Relaxed structures: Fm-3m Al(111) on P42/nmc ZrO2(101)

7 cells of Al(111) on 2 of ZrO2(101), with [12-3] along [010]; the film is strained by −1.9% and −3.4% in the plane and +2.2% along its normal. The learned potential PET-MAD placed the film on the substrate, for up to three pairs of terminations. DFT then relaxed up to 6 Å on each side of the interface, with the rest of the substrate held and the rest of the film rigid, and the same atoms of each slab alone.

The interface (Al42O56Zr28), relaxed in r2SCAN+rVV10:
126
Lattice="-7.1917 0 0 -3.5958 -6.3232 0 0 0 48" pbc="T T F"
O -5.413 -0.567 7.234
O -1.818 -0.567 7.234
O -7.19 -4.065 7.449
O -3.594 -4.065 7.449
Zr -8.994 -5.008 8.063
Zr -5.399 -5.008 8.063
Zr -7.173 -1.747 8.18
Zr -3.577 -1.747 8.18
O -5.387 -2.622 8.752
O -1.791 -2.622 8.752
O -7.2 -6.211 9.011
O -3.604 -6.211 9.011
O -8.995 -4.787 10.148
O -5.399 -4.787 10.148
O -7.187 -2.025 10.415
O -3.591 -2.025 10.415
Zr -5.392 -2.908 11.008
Zr -1.796 -2.908 11.008
Zr -7.19 -6.034 11.062
Zr -3.594 -6.034 11.062
O -5.393 -0.58 11.634
O -1.797 -0.58 11.634
O -7.193 -4.152 11.914
O -3.597 -4.152 11.914
O -5.394 -2.713 13.097
O -1.798 -2.713 13.097
O -7.192 -6.301 13.392
O -3.596 -6.301 13.392
Zr -7.192 -3.995 13.984
Zr -3.596 -3.995 13.984
Zr -5.394 -0.834 13.984
Zr -1.798 -0.834 13.984
O -8.99 -4.852 14.576
O -5.394 -4.852 14.576
O -7.192 -2.117 14.871
O -3.596 -2.117 14.871
O -5.394 -0.668 16.055
O -1.798 -0.668 16.055
O -7.192 -4.256 16.35
O -3.596 -4.256 16.35
Zr -8.99 -5.112 16.942
Zr -5.394 -5.112 16.942
Zr -7.192 -1.951 16.942
Zr -3.596 -1.951 16.942
O -5.394 -2.807 17.534
O -1.798 -2.807 17.534
O -7.192 -0.072 17.829
O -3.596 -0.072 17.829
O -8.99 -4.946 19.013
O -5.394 -4.946 19.013
O -7.192 -2.211 19.308
O -3.596 -2.211 19.308
Zr -7.192 -6.229 19.9
Zr -3.596 -6.229 19.9
Zr -5.394 -3.067 19.9
Zr -1.798 -3.067 19.9
O -5.394 -0.762 20.492
O -1.798 -0.762 20.492
O -7.192 -4.35 20.787
O -3.596 -4.35 20.787
O -5.375 -2.895 21.957
O -1.788 -2.886 21.988
O -7.244 -0.169 22.274
O -3.557 -0.189 22.264
Zr -7.234 -4.187 22.837
Zr -1.803 -1.039 22.847
Zr -3.607 -4.215 22.858
Zr -5.396 -0.979 22.892
O -9 -5.11 23.164
O -5.441 -4.993 23.565
O -7.103 -2.291 23.74
O -3.627 -2.337 23.771
O -1.771 -0.915 24.911
O -5.253 -0.706 25.013
O -3.488 -4.64 25.217
O -7.418 -4.44 25.245
Zr -5.461 -5.223 25.732
Zr -7.285 -2.245 25.763
Zr -3.669 -2.014 25.775
O -5.406 -3.085 26.101
Zr -9.073 -5.333 26.23
O -1.953 -2.94 26.662
O -3.273 -0.151 26.809
O -7.17 -0.519 26.869
Al -6.451 -6.321 28.626
Al -2.209 -2.783 28.562
Al -7.346 -0.843 28.679
Al -4.363 -4.526 28.979
Al -6.879 -3.577 29.05
Al -4.776 -1.844 29.109
Al -8.935 -5.386 29.161
Al -1.764 -1.194 31.152
Al -3.323 -5.73 31.308
Al -5.875 -4.822 31.304
Al -8.437 -3.869 31.327
Al -3.789 -3.015 31.334
Al -6.397 -2.072 31.338
Al -4.291 -0.292 31.343
Al -4.835 -6.002 33.655
Al -7.403 -5.099 33.655
Al -2.78 -4.196 33.655
Al -5.349 -3.292 33.655
Al -7.917 -2.389 33.655
Al -3.294 -1.486 33.655
Al -5.862 -0.582 33.655
Al -6.376 -6.303 36.003
Al -8.944 -5.4 36.003
Al -4.321 -4.497 36.003
Al -6.89 -3.593 36.003
Al -2.267 -2.69 36.003
Al -4.835 -1.787 36.003
Al -7.403 -0.883 36.003
Al -3.299 -5.703 38.351
Al -5.867 -4.8 38.351
Al -8.436 -3.897 38.351
Al -3.813 -2.993 38.351
Al -6.381 -2.09 38.351
Al -1.758 -1.187 38.351
Al -4.326 -0.283 38.351
Al -4.848 -6.012 40.719
Al -7.416 -5.109 40.719
Al -2.793 -4.205 40.719
Al -5.361 -3.302 40.719
Al -7.93 -2.399 40.719
Al -3.307 -1.495 40.719
Al -5.875 -0.592 40.719

The strained slab of Fm-3m Al(111) alone (Al42), relaxed in r2SCAN+rVV10:
42
Lattice="-7.1917 0 0 -3.5958 -6.3232 0 0 0 25.6" pbc="T T F"
Al -6.372 -6.259 6.915
Al -8.942 -5.354 6.914
Al -4.318 -4.451 6.916
Al -6.886 -3.547 6.917
Al -2.262 -2.643 6.916
Al -4.832 -1.74 6.914
Al -7.399 -0.838 6.913
Al -3.297 -5.658 9.275
Al -5.865 -4.757 9.275
Al -8.434 -3.851 9.275
Al -3.81 -2.948 9.276
Al -6.378 -2.044 9.275
Al -1.755 -1.141 9.274
Al -4.324 -0.238 9.274
Al -4.851 -5.96 11.623
Al -7.42 -5.057 11.623
Al -2.797 -4.154 11.623
Al -5.365 -3.251 11.623
Al -7.934 -2.347 11.623
Al -3.31 -1.444 11.623
Al -5.879 -0.541 11.623
Al -6.393 -6.262 13.971
Al -8.961 -5.358 13.971
Al -4.338 -4.455 13.971
Al -6.906 -3.552 13.971
Al -2.283 -2.648 13.971
Al -4.851 -1.745 13.971
Al -7.42 -0.842 13.971
Al -3.315 -5.662 16.319
Al -5.884 -4.758 16.319
Al -8.452 -3.855 16.319
Al -3.829 -2.952 16.319
Al -6.397 -2.048 16.319
Al -1.774 -1.145 16.319
Al -4.343 -0.242 16.319
Al -4.864 -5.97 18.687
Al -7.433 -5.067 18.687
Al -2.809 -4.163 18.687
Al -5.378 -3.26 18.687
Al -7.946 -2.357 18.687
Al -3.323 -1.454 18.687
Al -5.891 -0.55 18.687
